Relaxed surfaces of Ga3Ge (Fm-3m)

Miller indices refer to the conventional cell with roughly a = 6.7 Å. A slab's termination, or an adsorbate's site, needn't be the most stable one. Unless it was free, the lattice is the bulk crystal's, which may come from another functional.

A (110) slab (21 Ga and 7 Ge atoms), relaxed in r2SCAN+rVV10:
28
Lattice="4.6754 0 0 0 6.6121 0 0 0 27.9663" pbc="T T F"
Ga 0 0 6.832
Ge 0 3.306 7.049
Ga 2.338 1.646 7.058
Ga 2.338 4.966 7.058
Ga 0 1.554 9.166
Ga 0 5.058 9.166
Ga 2.338 3.306 9.338
Ge 2.338 0 9.531
Ge 0 3.306 11.195
Ga 0 0 11.693
Ga 2.338 1.758 11.737
Ga 2.338 4.854 11.737
Ge 2.338 0 13.983
Ga 0 1.775 13.983
Ga 2.338 3.306 13.983
Ga 0 4.837 13.983
Ga 2.338 1.758 16.23
Ga 2.338 4.854 16.23
Ga 0 0 16.273
Ge 0 3.306 16.771
Ge 2.338 0 18.436
Ga 2.338 3.306 18.628
Ga 0 1.554 18.8
Ga 0 5.058 18.8
Ga 2.338 1.646 20.908
Ge 0 3.306 20.917
Ga 2.338 4.966 20.908
Ga 0 0 21.135

A (311) slab (42 Ga and 14 Ge atoms), relaxed in r2SCAN+rVV10 with the first 22 atoms held:
56
Lattice="4.6754 0 0 0 15.5066 0 0 0 27.8953" pbc="T T F"
Ge 2.338 6.344 11.456
Ge 0 14.097 11.456
Ga 2.338 3.524 11.954
Ga 0 11.278 11.954
Ga 2.338 0.705 12.452
Ga 0 8.458 12.452
Ga 0 5.639 12.951
Ga 2.338 13.392 12.951
Ge 0 2.819 13.449
Ge 2.338 10.573 13.449
Ga 0 0 13.948
Ga 2.338 7.753 13.948
Ga 2.338 4.934 14.446
Ga 0 12.687 14.446
Ga 2.338 2.115 14.944
Ga 0 9.868 14.944
Ge 0 7.048 15.443
Ge 2.338 14.802 15.443
Ga 0 4.229 15.941
Ga 2.338 11.982 15.941
Ga 0 1.41 16.44
Ga 2.338 9.163 16.44
Ga 2.338 15.035 7.427
Ge 2.338 12.095 7.991
Ga 0 1.556 8.079
Ge 0 4.455 8.065
Ga 2.338 9.292 8.177
Ga 0 14.02 8.42
Ga 2.338 6.477 8.456
Ga 2.338 3.619 9.054
Ga 0 11.359 9.101
Ge 0 8.81 9.496
Ge 2.338 1.118 9.67
Ga 0 6.315 10.045
Ga 2.338 14.023 10.095
Ga 0 3.739 10.64
Ga 2.338 11.477 10.617
Ga 0 1.138 10.946
Ga 2.338 8.925 11.02
Ga 2.338 6.595 16.83
Ga 0 13.96 16.908
Ge 0 11.092 17.309
Ge 2.338 4.055 17.378
Ga 2.338 1.376 17.681
Ga 2.338 14.248 18.167
Ga 0 6.976 18.299
Ga 2.338 11.642 18.736
Ga 0 4.396 18.931
Ge 2.338 8.372 19.069
Ga 0 1.729 19.232
Ga 0 9.454 19.535
Ge 0 14.51 19.666
Ga 2.338 5.784 19.753
Ga 2.338 3.109 20.093
Ga 0 11.918 20.057
Ga 2.338 0.344 20.386

A (111) slab (24 Ga and 8 Ge atoms), relaxed in r2SCAN+rVV10 with the first 14 atoms held:
32
Lattice="4.6754 0 0 0 8.0981 0 0 0 29.2099" pbc="T T F"
Ga 0 0 11.742
Ga 2.338 4.049 11.742
Ga 0 2.699 12.696
Ga 2.338 6.748 12.696
Ga 2.338 1.35 13.651
Ga 0 5.399 13.651
Ge 0 0 14.605
Ge 2.338 4.049 14.605
Ga 0 2.699 15.559
Ga 2.338 6.748 15.559
Ga 2.338 1.35 16.514
Ga 0 5.399 16.514
Ga 0 0 17.468
Ga 2.338 4.049 17.468
Ge 0 2.557 7.624
Ga 2.338 1.253 8.262
Ga 0 5.329 8.254
Ga 0 7.926 8.543
Ga 2.338 4.078 8.824
Ga 2.338 6.801 9.731
Ga 0 2.602 10.139
Ge 0 5.448 10.941
Ge 2.338 1.292 10.985
Ge 0 2.757 18.225
Ge 2.338 6.699 18.269
Ga 2.338 1.447 19.071
Ga 0 5.347 19.478
Ga 0 8.069 20.386
Ga 2.338 4.221 20.667
Ga 0 2.796 20.948
Ga 2.338 6.818 20.956
Ge 2.338 1.492 21.586

A (221) slab (30 Ga and 10 Ge atoms), relaxed in r2SCAN+rVV10 with the first 14 atoms held:
40
Lattice="4.6754 0 0 0 14.0263 0 0 0 24.9601" pbc="T T F"
Ge 0 4.675 10.827
Ga 2.338 11.689 10.827
Ga 2.338 3.117 11.378
Ga 0 10.13 11.378
Ga 0 1.558 11.929
Ge 2.338 8.572 11.929
Ga 2.338 0 12.48
Ga 0 7.013 12.48
Ga 2.338 5.455 13.031
Ge 0 12.468 13.031
Ga 0 3.896 13.582
Ga 2.338 10.909 13.582
Ge 2.338 2.338 14.133
Ga 0 9.351 14.133
Ga 2.338 1.529 7.197
Ga 0 0.309 7.646
Ga 2.338 4.071 7.891
Ge 2.338 6.879 7.873
Ga 0 5.503 8.061
Ga 2.338 12.731 8.123
Ga 0 2.813 8.837
Ge 0 11.11 8.844
Ga 2.338 9.39 9.092
Ga 0 7.859 9.553
Ge 2.338 0.905 9.875
Ga 0 13.38 10.313
Ga 2.338 6.207 10.405
Ga 0 0.806 14.555
Ga 2.338 7.66 14.647
Ge 0 6.109 15.085
Ga 2.338 13.18 15.407
Ga 0 11.649 15.868
Ga 2.338 4.2 16.123
Ge 2.338 9.929 16.116
Ga 0 8.308 16.837
Ga 2.338 1.511 16.899
Ge 0 0.135 17.087
Ga 0 2.942 17.069
Ga 2.338 6.704 17.314
Ga 0 5.484 17.763

A (221) slab (30 Ga and 10 Ge atoms), relaxed in r2SCAN+rVV10 with the first 16 atoms held:
40
Lattice="4.6754 0 0 0 14.0263 0 0 0 25.5111" pbc="T T F"
Ga 2.338 6.234 10.827
Ga 0 13.247 10.827
Ge 0 4.675 11.378
Ga 2.338 11.689 11.378
Ga 2.338 3.117 11.929
Ga 0 10.13 11.929
Ga 0 1.558 12.48
Ge 2.338 8.572 12.48
Ga 2.338 0 13.031
Ga 0 7.013 13.031
Ga 2.338 5.455 13.582
Ge 0 12.468 13.582
Ga 0 3.896 14.133
Ga 2.338 10.909 14.133
Ge 2.338 2.338 14.684
Ga 0 9.351 14.684
Ge 0 2.69 7.313
Ga 0 5.252 7.36
Ga 2.338 1.461 7.625
Ge 2.338 6.216 7.701
Ga 0 13.922 8.096
Ga 2.338 12.742 8.684
Ga 2.338 3.885 9.038
Ga 2.338 8.472 8.951
Ge 0 9.413 9.482
Ga 0 6.776 9.609
Ga 0 2.427 9.891
Ge 2.338 0.865 10.439
Ga 2.338 7.777 15.136
Ga 0 0.659 15.379
Ge 0 6.118 15.523
Ga 0 11.595 16.191
Ga 2.338 12.887 16.235
Ga 2.338 4.39 16.353
Ga 2.338 1.313 17.197
Ge 2.338 8.98 17.398
Ga 0 2.5 17.502
Ga 0 7.885 17.565
Ga 0 5.06 18.01
Ga 2.338 6.349 18.208

A (331) slab (42 Ga and 14 Ge atoms), relaxed in r2SCAN+rVV10 with the first 22 atoms held:
56
Lattice="4.6754 0 0 0 20.3797 0 0 0 24.5584" pbc="T T F"
Ga 2.338 9.117 10.383
Ga 0 19.307 10.383
Ga 0 7.508 10.762
Ga 2.338 17.698 10.762
Ga 2.338 5.899 11.141
Ga 0 16.089 11.141
Ge 0 4.29 11.521
Ge 2.338 14.48 11.521
Ga 2.338 2.682 11.9
Ga 0 12.871 11.9
Ga 0 1.073 12.279
Ga 2.338 11.262 12.279
Ga 0 9.654 12.658
Ga 2.338 19.843 12.658
Ge 2.338 8.045 13.038
Ge 0 18.234 13.038
Ga 0 6.436 13.417
Ga 2.338 16.626 13.417
Ga 2.338 4.827 13.796
Ga 0 15.017 13.796
Ga 0 3.218 14.175
Ga 2.338 13.408 14.175
Ga 0 0.05 6.776
Ga 2.338 1.567 6.825
Ga 2.338 18.989 6.869
Ge 0 3.183 7.794
Ge 0 17.88 8.116
Ga 0 8.852 8.169
Ga 2.338 10.952 8.165
Ga 0 12.422 8.201
Ga 2.338 16.535 8.35
Ga 0 15.159 8.711
Ge 2.338 7.004 8.752
Ga 0 5.548 8.852
Ga 2.338 13.754 8.992
Ge 2.338 0.015 9.174
Ga 2.338 2.914 9.255
Ga 0 1.459 9.713
Ge 0 10.763 10.275
Ge 0 11.762 14.283
Ga 0 0.686 14.846
Ga 2.338 19.611 15.304
Ge 2.338 2.13 15.384
Ga 2.338 8.771 15.567
Ga 0 16.977 15.706
Ga 0 7.365 15.848
Ge 2.338 15.521 15.806
Ga 2.338 5.99 16.208
Ge 0 4.645 16.442
Ga 0 10.103 16.357
Ga 2.338 11.573 16.393
Ga 0 13.673 16.39
Ge 0 19.342 16.765
Ga 2.338 0.579 17.733
Ga 2.338 3.536 17.69
Ga 0 2.095 17.782

A (210) slab (42 Ga and 14 Ge atoms), relaxed in r2SCAN+rVV10 with the first 20 atoms held:
56
Lattice="6.6121 0 0 0 14.785 0 0 0 24.2895" pbc="T T F"
Ga 1.653 0.739 10.666
Ga 4.959 0.739 10.666
Ga 1.653 8.132 10.666
Ga 4.959 8.132 10.666
Ga 0 5.914 11.405
Ge 3.306 5.914 11.405
Ge 0 13.306 11.405
Ga 3.306 13.306 11.405
Ga 1.653 3.696 12.145
Ga 4.959 3.696 12.145
Ga 1.653 11.089 12.145
Ga 4.959 11.089 12.145
Ga 0 1.478 12.884
Ge 3.306 1.478 12.884
Ge 0 8.871 12.884
Ga 3.306 8.871 12.884
Ga 1.653 6.653 13.623
Ga 4.959 6.653 13.623
Ga 1.653 14.046 13.623
Ga 4.959 14.046 13.623
Ge 3.306 4.793 6.988
Ga 1.835 2.678 7.435
Ga 4.777 2.678 7.435
Ga 0 0.877 7.825
Ga 3.306 11.548 8.003
Ga 1.475 9.437 8.14
Ga 5.137 9.437 8.14
Ge 3.306 0.586 8.338
Ga 3.306 7.199 8.27
Ge 0 7.062 8.835
Ga 1.451 13.429 8.77
Ga 5.161 13.429 8.77
Ga 1.752 4.916 9.237
Ga 4.86 4.916 9.237
Ga 0 11.213 9.669
Ge 0 2.881 9.759
Ga 3.306 2.757 10.054
Ge 3.306 10.213 10.267
Ge 3.306 11.965 14.023
Ga 3.306 4.636 14.236
Ge 0 4.511 14.53
Ga 0 10.964 14.621
Ga 1.752 2.477 15.053
Ga 4.86 2.477 15.053
Ge 0 0.33 15.454
Ga 1.451 8.748 15.52
Ga 5.161 8.748 15.52
Ga 3.306 0.194 16.02
Ge 3.306 6.807 15.951
Ga 1.475 12.741 16.15
Ga 5.137 12.741 16.15
Ga 3.306 10.63 16.286
Ga 0 6.515 16.465
Ga 1.835 4.714 16.854
Ga 4.777 4.714 16.854
Ge 3.306 2.599 17.302
